Relaxed structures from a DFT study of CH2C(O)CHCO adsorbed on Cu(111)

They can include metastable forms and reference structures, such as a clean host or a free molecule. Learned potentials proposed many of the starting structures, and made any amorphous part.

A slab (C4Cu64H3O2), relaxed in rev-vdW-DF2 with the first 32 atoms held:
73
Lattice="10.2041 0 0 -5.102 8.837 0 0 0 22.5" pbc="T T F"
Cu 1.276 0.736 6
Cu 3.826 0.736 6
Cu 6.378 0.736 6
Cu 8.929 0.736 6
Cu 0 2.946 6
Cu 2.551 2.946 6
Cu 5.102 2.946 6
Cu 7.653 2.946 6
Cu -1.276 5.155 6
Cu 1.275 5.155 6
Cu 3.826 5.155 6
Cu 6.378 5.155 6
Cu -2.551 7.364 6
Cu 0 7.364 6
Cu 2.551 7.364 6
Cu 5.102 7.364 6
Cu 0 0 8.083
Cu 2.551 0 8.083
Cu 5.102 0 8.083
Cu 7.653 0 8.083
Cu -1.276 2.209 8.083
Cu 1.275 2.209 8.083
Cu 3.826 2.209 8.083
Cu 6.378 2.209 8.083
Cu -2.551 4.418 8.083
Cu 0 4.418 8.083
Cu 2.551 4.418 8.083
Cu 5.102 4.418 8.083
Cu -3.827 6.628 8.083
Cu -1.276 6.628 8.083
Cu 1.276 6.628 8.083
Cu 3.826 6.628 8.083
Cu -0.031 1.494 10.138
Cu -1.295 3.696 10.129
Cu -2.576 5.899 10.123
Cu -0.024 5.911 10.137
Cu -3.851 8.121 10.135
Cu -1.308 8.12 10.14
Cu 3.795 8.121 10.138
Cu 2.533 1.492 10.156
Cu 5.077 1.478 10.216
Cu 7.606 1.483 10.162
Cu 1.282 3.686 10.169
Cu 3.805 3.693 10.184
Cu 6.337 3.687 10.153
Cu 2.53 5.902 10.155
Cu 5.057 5.895 10.168
Cu 1.238 8.14 10.158
Cu 3.682 0.674 12.191
Cu 1.19 0.751 12.194
Cu 8.922 0.769 12.202
Cu -0.024 2.972 12.199
Cu 5.136 3.007 12.237
Cu 7.664 2.997 12.171
Cu -1.307 5.173 12.199
Cu 1.206 5.188 12.187
Cu 6.37 5.198 12.177
Cu -2.628 7.339 12.171
Cu -0.051 7.359 12.18
Cu 2.515 7.409 12.179
Cu 5.07 7.408 12.196
Cu 6.446 0.74 12.336
Cu 2.523 2.914 12.315
Cu 3.768 5.274 12.259
C 3.737 3.386 13.875
O 4.034 0.415 14.104
O 3.503 4.609 14.177
C 5.038 1.214 14.317
C 6.367 0.68 14.433
C 4.832 2.662 14.4
H 7.139 1.34 14.837
H 1.328 8.478 14.768
H 5.51 3.222 15.055

A slab (C4Cu64H3O2), relaxed in rev-vdW-DF2 with the first 32 atoms held:
73
Lattice="10.2041 0 0 -5.102 8.837 0 0 0 22.5" pbc="T T F"
Cu 1.276 0.736 6
Cu 3.826 0.736 6
Cu 6.378 0.736 6
Cu 8.929 0.736 6
Cu 0 2.946 6
Cu 2.551 2.946 6
Cu 5.102 2.946 6
Cu 7.653 2.946 6
Cu -1.276 5.155 6
Cu 1.275 5.155 6
Cu 3.826 5.155 6
Cu 6.378 5.155 6
Cu -2.551 7.364 6
Cu 0 7.364 6
Cu 2.551 7.364 6
Cu 5.102 7.364 6
Cu 0 0 8.083
Cu 2.551 0 8.083
Cu 5.102 0 8.083
Cu 7.653 0 8.083
Cu -1.276 2.209 8.083
Cu 1.275 2.209 8.083
Cu 3.826 2.209 8.083
Cu 6.378 2.209 8.083
Cu -2.551 4.418 8.083
Cu 0 4.418 8.083
Cu 2.551 4.418 8.083
Cu 5.102 4.418 8.083
Cu -3.827 6.628 8.083
Cu -1.276 6.628 8.083
Cu 1.276 6.628 8.083
Cu 3.826 6.628 8.083
Cu -0.034 1.493 10.141
Cu 2.515 1.487 10.145
Cu 5.073 1.486 10.137
Cu 1.238 3.698 10.142
Cu 3.786 3.701 10.139
Cu -0.038 5.907 10.147
Cu 2.526 5.915 10.134
Cu -3.855 8.112 10.148
Cu -1.306 8.111 10.144
Cu 1.251 8.114 10.135
Cu 3.8 8.12 10.135
Cu 7.622 1.508 10.159
Cu -1.317 3.727 10.204
Cu 6.343 3.702 10.162
Cu -2.585 5.891 10.18
Cu 5.09 5.896 10.177
Cu 6.331 0.745 12.194
Cu 8.895 0.749 12.194
Cu 1.229 0.752 12.212
Cu 3.772 0.752 12.203
Cu 4.996 2.925 12.167
Cu 7.575 2.92 12.225
Cu -0.022 2.957 12.199
Cu 2.496 2.958 12.215
Cu 1.28 5.174 12.181
Cu 3.77 5.171 12.206
Cu -2.593 7.404 12.189
Cu 0.001 7.428 12.186
Cu 2.524 7.388 12.203
Cu 5.055 7.387 12.209
Cu 6.286 5.154 12.273
Cu -1.224 5.28 12.279
O 7.086 4.091 13.99
C -1.63 5.93 14.296
H -2.478 6.631 14.315
C -1.991 4.568 14.459
H -0.739 6.29 14.815
C -1.09 3.656 15.151
C 8.764 2.392 15.39
O 8.468 1.296 15.628
H -0.132 3.991 15.55

A slab (C4Cu64H3O2), relaxed in rev-vdW-DF2 with the first 32 atoms held:
73
Lattice="10.2041 0 0 -5.102 8.837 0 0 0 22.5" pbc="T T F"
Cu 1.276 0.736 6
Cu 3.826 0.736 6
Cu 6.378 0.736 6
Cu 8.929 0.736 6
Cu 0 2.946 6
Cu 2.551 2.946 6
Cu 5.102 2.946 6
Cu 7.653 2.946 6
Cu -1.276 5.155 6
Cu 1.275 5.155 6
Cu 3.826 5.155 6
Cu 6.378 5.155 6
Cu -2.551 7.364 6
Cu 0 7.364 6
Cu 2.551 7.364 6
Cu 5.102 7.364 6
Cu 0 0 8.083
Cu 2.551 0 8.083
Cu 5.102 0 8.083
Cu 7.653 0 8.083
Cu -1.276 2.209 8.083
Cu 1.275 2.209 8.083
Cu 3.826 2.209 8.083
Cu 6.378 2.209 8.083
Cu -2.551 4.418 8.083
Cu 0 4.418 8.083
Cu 2.551 4.418 8.083
Cu 5.102 4.418 8.083
Cu -3.827 6.628 8.083
Cu -1.276 6.628 8.083
Cu 1.276 6.628 8.083
Cu 3.826 6.628 8.083
Cu -0.027 1.484 10.139
Cu -1.301 3.698 10.134
Cu 6.357 3.706 10.116
Cu -2.583 5.906 10.132
Cu -3.857 8.116 10.134
Cu -1.311 8.132 10.149
Cu 3.798 8.113 10.14
Cu 2.534 1.488 10.174
Cu 5.064 1.505 10.194
Cu 7.6 1.482 10.175
Cu 1.267 3.699 10.177
Cu 3.807 3.699 10.165
Cu -0.004 5.892 10.153
Cu 2.52 5.897 10.17
Cu 5.056 5.904 10.167
Cu 1.236 8.127 10.155
Cu 1.215 0.739 12.192
Cu 8.893 0.755 12.219
Cu -0.059 2.94 12.177
Cu 2.526 2.902 12.222
Cu 7.657 2.979 12.191
Cu 5.188 3.079 12.176
Cu -1.328 5.175 12.184
Cu 6.369 5.232 12.2
Cu -2.608 7.372 12.189
Cu -0.05 7.354 12.168
Cu 2.52 7.424 12.181
Cu 5.059 7.402 12.203
Cu 3.774 0.662 12.271
Cu 6.341 0.731 12.274
Cu 1.184 5.207 12.287
Cu 3.799 5.212 12.289
C 2.875 4.309 13.845
O 4.75 1.151 14.006
C 4.617 2.456 14.18
O 1.815 4.917 14.224
C 3.257 3.017 14.297
C 5.772 3.277 14.256
H 6.717 2.763 14.463
H 5.675 4.286 14.657
H 2.591 2.502 15.003

A slab (C4Cu64H3O2), relaxed in rev-vdW-DF2 with the first 32 atoms held:
73
Lattice="10.2041 0 0 -5.102 8.837 0 0 0 22.5" pbc="T T F"
Cu 1.276 0.736 6
Cu 3.826 0.736 6
Cu 6.378 0.736 6
Cu 8.929 0.736 6
Cu 0 2.946 6
Cu 2.551 2.946 6
Cu 5.102 2.946 6
Cu 7.653 2.946 6
Cu -1.276 5.155 6
Cu 1.275 5.155 6
Cu 3.826 5.155 6
Cu 6.378 5.155 6
Cu -2.551 7.364 6
Cu 0 7.364 6
Cu 2.551 7.364 6
Cu 5.102 7.364 6
Cu 0 0 8.083
Cu 2.551 0 8.083
Cu 5.102 0 8.083
Cu 7.653 0 8.083
Cu -1.276 2.209 8.083
Cu 1.275 2.209 8.083
Cu 3.826 2.209 8.083
Cu 6.378 2.209 8.083
Cu -2.551 4.418 8.083
Cu 0 4.418 8.083
Cu 2.551 4.418 8.083
Cu 5.102 4.418 8.083
Cu -3.827 6.628 8.083
Cu -1.276 6.628 8.083
Cu 1.276 6.628 8.083
Cu 3.826 6.628 8.083
Cu -0.031 1.491 10.13
Cu 7.623 1.491 10.13
Cu -1.307 3.703 10.135
Cu 1.238 3.7 10.132
Cu 3.796 3.699 10.138
Cu 6.35 3.699 10.135
Cu 2.517 5.912 10.14
Cu 5.072 5.911 10.143
Cu 3.793 8.124 10.133
Cu 2.534 1.477 10.159
Cu 5.058 1.48 10.159
Cu -2.582 5.927 10.168
Cu -0.035 5.93 10.158
Cu -3.84 8.109 10.162
Cu 1.225 8.11 10.155
Cu -1.303 8.113 10.256
Cu 1.21 0.775 12.168
Cu 6.371 0.783 12.162
Cu 8.89 0.766 12.2
Cu -0.041 2.965 12.199
Cu 2.502 2.99 12.182
Cu 5.07 2.991 12.189
Cu 7.616 2.966 12.203
Cu -1.319 5.14 12.166
Cu 1.253 5.154 12.183
Cu 3.786 5.173 12.208
Cu 6.316 5.152 12.192
Cu 2.546 7.387 12.186
Cu 5.029 7.385 12.192
Cu 3.797 0.827 12.288
Cu -2.67 7.359 12.291
Cu 0.054 7.356 12.313
O -2.354 7.364 14.308
C 0.028 7.153 14.412
C -1.19 7.886 14.461
H -0.07 6.085 14.627
C 3.992 0.525 14.658
H 0.925 7.627 14.819
H 4.946 1.021 14.86
C 2.898 1.169 15.097
O 1.958 1.726 15.478

A slab (C4Cu64H3O2), relaxed in rev-vdW-DF2 with the first 32 atoms held:
73
Lattice="10.2041 0 0 -5.102 8.837 0 0 0 22.5" pbc="T T F"
Cu 1.276 0.736 6
Cu 3.826 0.736 6
Cu 6.378 0.736 6
Cu 8.929 0.736 6
Cu 0 2.946 6
Cu 2.551 2.946 6
Cu 5.102 2.946 6
Cu 7.653 2.946 6
Cu -1.276 5.155 6
Cu 1.275 5.155 6
Cu 3.826 5.155 6
Cu 6.378 5.155 6
Cu -2.551 7.364 6
Cu 0 7.364 6
Cu 2.551 7.364 6
Cu 5.102 7.364 6
Cu 0 0 8.083
Cu 2.551 0 8.083
Cu 5.102 0 8.083
Cu 7.653 0 8.083
Cu -1.276 2.209 8.083
Cu 1.275 2.209 8.083
Cu 3.826 2.209 8.083
Cu 6.378 2.209 8.083
Cu -2.551 4.418 8.083
Cu 0 4.418 8.083
Cu 2.551 4.418 8.083
Cu 5.102 4.418 8.083
Cu -3.827 6.628 8.083
Cu -1.276 6.628 8.083
Cu 1.276 6.628 8.083
Cu 3.826 6.628 8.083
Cu 3.797 3.703 10.127
Cu 6.346 3.714 10.105
Cu 2.511 5.909 10.128
Cu 5.065 5.923 10.128
Cu -3.842 8.104 10.139
Cu 1.248 8.112 10.139
Cu -0.024 1.481 10.167
Cu 2.562 1.478 10.172
Cu 5.09 1.479 10.166
Cu 7.643 1.499 10.151
Cu -1.3 3.695 10.188
Cu 1.226 3.68 10.155
Cu -2.548 5.891 10.173
Cu -0.047 5.888 10.164
Cu -1.288 8.132 10.19
Cu 3.794 8.147 10.179
Cu 7.482 3.058 12.142
Cu 1.313 0.715 12.176
Cu 6.429 0.665 12.191
Cu 0.054 2.927 12.239
Cu 2.534 2.972 12.188
Cu 5.019 3.026 12.15
Cu 1.259 5.163 12.189
Cu 3.781 5.191 12.196
Cu 6.298 5.25 12.164
Cu -0.022 7.334 12.187
Cu 2.533 7.339 12.203
Cu -2.56 7.379 12.214
Cu 5.079 7.394 12.207
Cu 8.91 0.719 12.292
Cu 3.836 0.744 12.353
Cu -1.303 5.145 12.389
O -1.055 2.063 13.842
C 6.1 1.605 13.873
O 4.903 1.364 14.227
C 8.263 2.986 14.197
C 6.864 2.692 14.392
C -1.473 4.35 14.352
H -0.439 4.434 14.705
H -2.166 5.034 14.853
H 6.301 3.418 14.992
